Relaxed structures from a DFT study of the reaction As4(g) → As4* (adsorption of a growth species) on clean GaAs(001)-c(4×4)β

They can include metastable forms and reference structures, such as a clean host or a free molecule. Learned potentials proposed many of the starting structures, and made any amorphous part.

A slab (As38Ga24H12), relaxed in r2SCAN+rVV10 with the first 28 atoms held:
74
Lattice="11.2954 0 0 0 11.2954 0 0 0 27.5" pbc="T T F"
H 0.589 0.589 6
H 6.237 0.589 6
H 2.235 2.235 6
H 7.882 2.235 6
H 5.058 5.058 6
H 10.706 5.058 6
H 0.589 6.237 6
H 6.237 6.237 6
H 2.235 7.882 6
H 7.882 7.882 6
H 5.058 10.706 6
H 10.706 10.706 6
As 1.412 1.412 6.994
As 7.06 1.412 6.994
As 4.236 4.236 6.994
As 9.883 4.236 6.994
As 1.412 7.06 6.994
As 7.06 7.06 6.994
As 4.236 9.883 6.994
As 9.883 9.883 6.994
Ga 2.824 0 8.406
Ga 8.472 0 8.406
Ga 0 2.824 8.406
Ga 5.648 2.824 8.406
Ga 2.824 5.648 8.406
Ga 8.472 5.648 8.406
Ga 0 8.472 8.406
Ga 5.648 8.472 8.406
As 9.88 1.427 9.82
As 4.218 1.474 9.819
As 1.474 4.218 9.82
As 7.09 4.202 9.814
As 4.202 7.09 9.814
As 9.894 7.109 9.817
As 1.427 9.88 9.82
As 7.109 9.894 9.816
Ga 5.683 0.061 11.181
Ga 5.61 5.61 11.177
Ga 0.061 5.683 11.182
Ga 8.623 8.623 11.246
Ga 0.044 0.045 11.252
Ga 2.892 2.892 11.313
Ga 8.547 2.873 11.251
Ga 2.873 8.547 11.251
As 7.104 7.104 12.391
As 10.019 4.234 12.596
As 4.234 10.019 12.596
As 1.457 1.458 12.666
As 7.103 1.456 12.651
As 1.456 7.103 12.652
As 4.269 4.269 12.801
As 9.984 9.984 12.804
Ga 8.515 5.708 13.737
Ga 5.709 8.517 13.737
Ga 2.862 0.071 14.136
Ga 0.07 2.861 14.136
Ga 8.617 0.262 14.172
Ga 5.603 2.669 14.171
Ga 2.67 5.603 14.172
Ga 0.261 8.617 14.172
As 7.175 4.409 15.276
As 9.807 7.058 15.273
As 4.409 7.176 15.274
As 7.058 9.808 15.274
As 4.199 1.386 15.723
As 10.016 1.556 15.719
As 1.385 4.2 15.723
As 1.557 10.015 15.718
As 6.203 6.205 16.72
As 8.019 8.018 16.729
As 8.911 3.496 16.796
As 10.743 5.325 16.788
As 3.494 8.908 16.796
As 5.322 10.741 16.787

A slab (As42Ga24H12), relaxed in r2SCAN+rVV10 with the first 28 atoms held:
78
Lattice="11.2954 0 0 0 11.2954 0 0 0 27.5" pbc="T T F"
H 0.589 0.589 6
H 6.237 0.589 6
H 2.235 2.235 6
H 7.882 2.235 6
H 5.058 5.058 6
H 10.706 5.058 6
H 0.589 6.237 6
H 6.237 6.237 6
H 2.235 7.882 6
H 7.882 7.882 6
H 5.058 10.706 6
H 10.706 10.706 6
As 1.412 1.412 6.994
As 7.06 1.412 6.994
As 4.236 4.236 6.994
As 9.883 4.236 6.994
As 1.412 7.06 6.994
As 7.06 7.06 6.994
As 4.236 9.883 6.994
As 9.883 9.883 6.994
Ga 2.824 0 8.406
Ga 8.472 0 8.406
Ga 0 2.824 8.406
Ga 5.648 2.824 8.406
Ga 2.824 5.648 8.406
Ga 8.472 5.648 8.406
Ga 0 8.472 8.406
Ga 5.648 8.472 8.406
As 9.879 1.428 9.821
As 4.219 1.473 9.818
As 1.473 4.22 9.818
As 7.089 4.202 9.816
As 4.202 7.089 9.816
As 9.891 7.111 9.814
As 1.428 9.879 9.821
As 7.111 9.891 9.815
Ga 5.686 0.059 11.176
Ga 5.609 5.61 11.182
Ga 0.059 5.687 11.176
Ga 8.62 8.62 11.249
Ga 0.044 0.044 11.251
Ga 2.895 2.895 11.309
Ga 8.546 2.872 11.254
Ga 2.872 8.545 11.255
As 7.102 7.104 12.4
As 10.015 4.245 12.591
As 4.243 10.015 12.593
As 7.103 1.449 12.652
As 1.46 1.462 12.657
As 1.451 7.1 12.654
As 4.268 4.268 12.806
As 9.981 9.981 12.804
Ga 8.513 5.709 13.751
Ga 5.709 8.515 13.753
Ga 2.873 0.077 14.116
Ga 0.076 2.876 14.115
Ga 8.614 0.252 14.174
Ga 5.605 2.664 14.171
Ga 2.664 5.601 14.177
Ga 0.252 8.613 14.173
As 7.174 4.393 15.276
As 9.8 7.054 15.297
As 4.394 7.172 15.277
As 7.056 9.801 15.299
As 4.197 1.383 15.721
As 10.03 1.56 15.69
As 1.381 4.193 15.726
As 1.561 10.027 15.692
As 6.176 6.174 16.719
As 8.91 3.472 16.797
As 10.737 5.31 16.799
As 7.994 7.993 16.755
As 3.475 8.911 16.797
As 5.311 10.74 16.798
As 10.769 9.449 18.495
As 8.981 11.094 18.517
As 11.068 0.258 19.652
As 9.533 9.881 20.55

A slab (As42Ga24H12), relaxed in r2SCAN+rVV10 with the first 28 atoms held:
78
Lattice="11.2954 0 0 0 11.2954 0 0 0 27.5" pbc="T T F"
H 0.589 0.589 6
H 6.237 0.589 6
H 2.235 2.235 6
H 7.882 2.235 6
H 5.058 5.058 6
H 10.706 5.058 6
H 0.589 6.237 6
H 6.237 6.237 6
H 2.235 7.882 6
H 7.882 7.882 6
H 5.058 10.706 6
H 10.706 10.706 6
As 1.412 1.412 6.994
As 7.06 1.412 6.994
As 4.236 4.236 6.994
As 9.883 4.236 6.994
As 1.412 7.06 6.994
As 7.06 7.06 6.994
As 4.236 9.883 6.994
As 9.883 9.883 6.994
Ga 2.824 0 8.406
Ga 8.472 0 8.406
Ga 0 2.824 8.406
Ga 5.648 2.824 8.406
Ga 2.824 5.648 8.406
Ga 8.472 5.648 8.406
Ga 0 8.472 8.406
Ga 5.648 8.472 8.406
As 9.878 1.428 9.819
As 4.219 1.474 9.821
As 1.474 4.219 9.821
As 7.088 4.204 9.812
As 4.204 7.088 9.812
As 9.894 7.11 9.819
As 1.428 9.878 9.818
As 7.11 9.894 9.819
Ga 0.041 0.042 11.247
Ga 5.684 0.062 11.183
Ga 8.543 2.875 11.247
Ga 5.613 5.613 11.179
Ga 0.062 5.684 11.184
Ga 2.875 8.543 11.246
Ga 2.893 2.893 11.314
Ga 8.624 8.624 11.252
As 7.106 7.105 12.4
As 10.01 4.238 12.592
As 4.238 10.01 12.591
As 1.454 1.454 12.658
As 7.103 1.462 12.653
As 1.461 7.103 12.653
As 4.272 4.273 12.803
As 9.986 9.986 12.808
Ga 5.71 8.515 13.75
Ga 8.514 5.709 13.751
Ga 2.855 0.057 14.117
Ga 0.058 2.855 14.117
Ga 8.616 0.268 14.172
Ga 5.606 2.679 14.175
Ga 2.68 5.607 14.175
Ga 0.267 8.616 14.173
As 7.177 4.417 15.3
As 9.824 7.06 15.272
As 4.418 7.178 15.298
As 7.06 9.824 15.272
As 4.186 1.381 15.698
As 10.018 1.559 15.718
As 1.381 4.187 15.698
As 1.559 10.018 15.718
As 6.23 6.231 16.746
As 8.049 8.049 16.723
As 8.921 3.497 16.808
As 10.761 5.323 16.788
As 3.498 8.92 16.806
As 5.323 10.761 16.788
As 5.082 3.266 18.521
As 3.369 4.987 18.494
As 3.043 2.969 19.79
As 4.692 4.619 20.504
